Relaxed crystal structures

Ca2RhCu3 (R-3m), relaxed in r2SCAN:
{"group": "R-3m", "cell": {"a": 5.119, "c": 13.334}, "sites": [["Ca", "6c", 0, 0, 0.3741], ["Rh", "3a", 0, 0, 0], ["Cu", "9d", 0.5, 0, 0.5]]}

Ca2Pd5Cu5 (Pmmm), relaxed in r2SCAN:
{"group": "Pmmm", "cell": {"a": 4.298, "b": 5.041, "c": 8.968}, "sites": [["Ca", "1a", 0, 0, 0], ["Ca", "1g", 0, 0.5, 0.5], ["Pd", "1d", 0.5, 0, 0.5], ["Pd", "2q", 0, 0, 0.3207], ["Pd", "2r", 0, 0.5, 0.1641], ["Cu", "1f", 0.5, 0.5, 0], ["Cu", "4v", 0.5, 0.251, 0.2443]]}

Ca4PdCu3 (Pmm2), relaxed in r2SCAN:
{"group": "Pmm2", "cell": {"a": 4.134, "b": 4.232, "c": 10.783}, "sites": [["Ca", "1a", 0, 0, 0], ["Ca", "1b", 0, 0.5, 0.2868], ["Ca", "1c", 0.5, 0, 0.5069], ["Ca", "1d", 0.5, 0.5, 0.7857], ["Pd", "1a", 0, 0, 0.7119], ["Cu", "1b", 0, 0.5, 0.5785], ["Cu", "1c", 0.5, 0, 0.2007], ["Cu", "1d", 0.5, 0.5, 0.0883]]}

SrCa2Cu2 (Cmc21), relaxed in r2SCAN:
{"group": "Cmc2_1", "cell": {"a": 4.245, "b": 22.518, "c": 6.237}, "sites": [["Sr", "4a", 0, 0.1028, 0], ["Ca", "4a", 0, 0.2718, 0.2238], ["Ca", "4a", 0, 0.4409, 0.9959], ["Cu", "4a", 0, 0.1556, 0.4696], ["Cu", "4a", 0, 0.3249, 0.7804]]}

Ca4PdCu3 (Pm), relaxed in r2SCAN:
{"group": "Pm", "cell": {"a": 7.689, "b": 4.255, "c": 5.757, "beta": 89.69}, "sites": [["Ca", "1a", 0.18, 0, 0.13], ["Ca", "1a", 0.6848, 0, 0.382], ["Ca", "1b", 0.3172, 0.5, 0.6308], ["Ca", "1b", 0.8271, 0.5, 0.8772], ["Pd", "1a", 0.0338, 0, 0.6202], ["Cu", "1a", 0.5302, 0, 0.9069], ["Cu", "1b", 0.4775, 0.5, 0.1041], ["Cu", "1b", 0.9705, 0.5, 0.3883]]}

Ca4PdCu3 (Pmm2), relaxed in LDA:
{"group": "Pmm2", "cell": {"a": 3.984, "b": 4.143, "c": 10.487}, "sites": [["Ca", "1a", 0, 0, 0], ["Ca", "1b", 0, 0.5, 0.2871], ["Ca", "1c", 0.5, 0, 0.5067], ["Ca", "1d", 0.5, 0.5, 0.786], ["Pd", "1a", 0, 0, 0.7138], ["Cu", "1b", 0, 0.5, 0.5767], ["Cu", "1c", 0.5, 0, 0.2033], ["Cu", "1d", 0.5, 0.5, 0.0863]]}
